Relaxed structures: Sr3Sc2O5Te

The amount of P in Sr3Sc2O5Te was varied, by putting it in place of one O atom (4-fold site) in cells of 44, 22 and 11 atoms. In each cell the atoms and the lattice relaxed.

Sr3Sc2O5Te (P4/mmm), relaxed in rSCAN (VASP):
{"group": "P4/mmm", "cell": {"a": 4.133, "c": 11.176}, "sites": [["O", "1c", 0.5, 0.5, 0], ["O", "4i", 0, 0.5, 0.1975], ["Sc", "2h", 0.5, 0.5, 0.176], ["Sr", "1a", 0, 0, 0], ["Sr", "2g", 0, 0, 0.3308], ["Te", "1d", 0.5, 0.5, 0.5]]}

Sr3Sc2O5Te (P4/mmm), relaxed in HSE06 (our DFT code):
{"group": "P4/mmm", "cell": {"a": 4.121, "c": 11.183}, "sites": [["O", "1c", 0.5, 0.5, 0], ["O", "4i", 0, 0.5, 0.1976], ["Sc", "2h", 0.5, 0.5, 0.1756], ["Sr", "1a", 0, 0, 0], ["Sr", "2g", 0, 0, 0.3307], ["Te", "1d", 0.5, 0.5, 0.5]]}

P substituting for O (4-fold site) in Sr3Sc2O5Te (P4/mmm), 5% P, spin-polarized, relaxed in r2SCAN (our DFT code):
{"group": "Imm2", "cell": {"a": 8.15, "b": 8.527, "c": 22.817}, "sites": [["O", "2a", 0, 0, 0.1521], ["O", "2a", 0, 0, 0.3461], ["O", "2a", 0, 0, 0.6417], ["O", "2a", 0, 0, 0.8699], ["O", "2b", 0, 0.5, 0.159], ["O", "2b", 0, 0.5, 0.3354], ["O", "2b", 0, 0.5, 0.6616], ["O", "4d", 0, 0.1723, 0.7496], ["O", "4d", 0, 0.2322, 0.2474], ["O", "8e", 0.2465, 0.2654, 0.3534], ["O", "8e", 0.2487, 0.2506, 0.6514], ["P", "2b", 0, 0.5, 0.826], ["Sc", "4d", 0, 0.215, 0.8349], ["Sc", "4d", 0, 0.2382, 0.6671], ["Sc", "4d", 0, 0.2511, 0.1603], ["Sc", "4d", 0, 0.2518, 0.3344], ["Sr", "4c", 0.2256, 0, 0.2405], ["Sr", "4c", 0.2356, 0.5, 0.2474], ["Sr", "4c", 0.2406, 0.5, 0.4179], ["Sr", "4c", 0.2432, 0.5, 0.588], ["Sr", "4c", 0.2433, 0, 0.4129], ["Sr", "4c", 0.2494, 0, 0.585], ["Te", "4d", 0, 0.2496, 0.5012], ["Te", "4d", 0, 0.2507, 0.0079]]}

P substituting for O (4-fold site) in Sr3Sc2O5Te (P4/mmm), 5% P, spin-polarized, relaxed in HSE06 (our DFT code):
{"group": "Imm2", "cell": {"a": 8.188, "b": 8.445, "c": 22.739}, "sites": [["O", "2a", 0, 0, 0.1616], ["O", "2a", 0, 0, 0.6596], ["O", "2a", 0, 0, 0.8376], ["O", "2b", 0, 0.5, 0.1406], ["O", "2b", 0, 0.5, 0.3718], ["O", "2b", 0, 0.5, 0.6517], ["O", "2b", 0, 0.5, 0.8501], ["O", "4d", 0, 0.2712, 0.7476], ["O", "4d", 0, 0.3264, 0.2493], ["O", "8e", 0.2488, 0.2491, 0.1529], ["O", "8e", 0.2489, 0.2386, 0.8515], ["P", "2a", 0, 0, 0.3286], ["Sc", "4d", 0, 0.2492, 0.6599], ["Sc", "4d", 0, 0.2502, 0.8345], ["Sc", "4d", 0, 0.2614, 0.1662], ["Sc", "4d", 0, 0.2888, 0.3346], ["Sr", "4c", 0.2268, 0.5, 0.7385], ["Sr", "4c", 0.236, 0, 0.7451], ["Sr", "4c", 0.2395, 0, 0.9183], ["Sr", "4c", 0.2415, 0.5, 0.9165], ["Sr", "4c", 0.2445, 0, 0.0861], ["Sr", "4c", 0.2487, 0.5, 0.0837], ["Te", "4d", 0, 0.2483, 0.5091], ["Te", "4d", 0, 0.2491, 0.001]]}

P substituting for O (4-fold site) in Sr3Sc2O5Te (P4/mmm), 10% P, spin-polarized, relaxed in r2SCAN (our DFT code):
22
Lattice="-4.3373 4.0695 0 -4.3373 -4.0695 0 4.3373 0 11.5849" pbc="T T T"
P -4.337 -2.035 1.83
Sc -1.874 -2.035 1.922
Sc -2.464 2.035 1.922
O -6.506 0 2.441
O -2.169 0 2.441
O -4.337 2.035 2.663
Sr -4.337 0.003 3.958
Sr 0 -0.003 3.958
Te -2.16 -2.035 5.998
Te -2.177 2.035 5.998
Sr -4.337 0.021 7.754
Sr 0 -0.021 7.754
O 0 2.035 9.155
O -2.169 0 9.341
O 2.169 0 9.341
O 0 -2.035 9.533
Sc -2.234 -2.035 9.573
Sc -2.103 2.035 9.573
Sr -4.337 -0.055 11.21
Sr 0 0.055 11.21
O -1.598 2.035 11.514
O 1.598 2.035 11.514

P substituting for O (4-fold site) in Sr3Sc2O5Te (P4/mmm), 10% P, spin-polarized, relaxed in PBEsol (our DFT code):
22
Lattice="-4.3199 4.0231 0 -4.3199 -4.0231 0 4.3199 0 11.4881" pbc="T T T"
P -4.32 -2.012 1.844
Sc -1.88 -2.012 1.913
Sc -2.44 2.012 1.913
O -6.48 0 2.429
O -2.16 0 2.429
O -4.32 2.012 2.621
Sr -4.32 -0.003 3.904
Sr 0 0.003 3.904
Te -2.153 -2.012 5.936
Te -2.167 2.012 5.936
Sr -4.32 0.028 7.71
Sr 0 -0.028 7.71
O 0 2.012 9.07
O -2.16 0 9.214
O 2.16 0 9.214
Sc -2.229 -2.012 9.488
O 0 -2.012 9.459
Sc -2.091 2.012 9.488
Sr -4.32 -0.043 11.163
Sr 0 0.043 11.163
O -1.599 2.012 11.416
O 1.599 2.012 11.416

P substituting for O (4-fold site) in Sr3Sc2O5Te (P4/mmm), 10% P, spin-polarized, relaxed in HSE06 (our DFT code):
22
Lattice="-4.334 4.0527 0 -4.334 -4.0527 0 4.334 0 11.6066" pbc="T T T"
P -4.334 -2.026 1.857
Sc -1.867 -2.026 1.917
Sc -2.467 2.026 1.917
O -6.501 0 2.42
O -2.167 0 2.42
O -4.334 2.026 2.661
Sr -4.334 0.005 3.965
Sr 0 -0.005 3.965
Te -2.159 -2.026 6.008
Te -2.175 2.026 6.008
Sr -4.334 0.02 7.772
Sr 0 -0.02 7.772
O 0 2.026 9.173
O -2.167 0 9.359
O 2.167 0 9.359
Sc -2.236 -2.026 9.599
O 0 -2.026 9.562
Sc -2.097 2.026 9.599
Sr -4.334 -0.048 11.24
Sr 0 0.048 11.24
O -1.601 2.026 11.536
O 1.601 2.026 11.536

P substituting for O (4-fold site) in Sr3Sc2O5Te (P4/mmm), 20% P, relaxed in r2SCAN (our DFT code):
11
Lattice="5.2545 0 0.5526 0 3.6887 0 1.4213 0 12.4918" pbc="T T T"
Sc 2.227 1.834 2.134
P 4.797 1.834 2.363
O 1.977 3.679 3.026
Sr 5.01 3.679 4.578
Te 4.7 1.834 7.363
Sr 1.946 3.679 8.626
O 1.191 1.834 10.207
O 3.763 3.679 10.296
Sc 4.451 1.834 10.765
Sr 1.938 3.679 12.069
O 3.659 1.834 12.589

P substituting for O (4-fold site) in Sr3Sc2O5Te (P4/mmm), 20% P, relaxed in PBEsol (our DFT code):
11
Lattice="5.196 0 0.527 0 3.662 0 1.3603 0 12.3427" pbc="T T T"
Sc 2.219 1.821 2.113
P 4.772 1.821 2.323
O 1.977 3.652 3.009
Sr 4.953 3.652 4.51
Te 4.582 1.821 7.27
Sr 1.864 3.652 8.502
O 1.141 1.821 10.078
O 3.665 3.652 10.149
Sc 4.351 1.821 10.606
Sr 1.869 3.652 11.924
O 3.577 1.821 12.435

P substituting for O (4-fold site) in Sr3Sc2O5Te (P4/mmm), 20% P, relaxed in rSCAN (VASP):
11
Lattice="5.2356 0 0.5427 0 3.7009 0 1.3937 0 12.4822" pbc="T T T"
Sc 2.225 1.84 2.134
P 4.788 1.84 2.352
O 1.983 3.691 3.029
Sr 4.98 3.691 4.56
Te 4.654 1.84 7.35
Sr 1.911 3.691 8.614
O 1.172 1.84 10.2
O 3.731 3.691 10.281
Sc 4.409 1.84 10.745
Sr 1.906 3.691 12.061
O 3.626 1.84 12.578
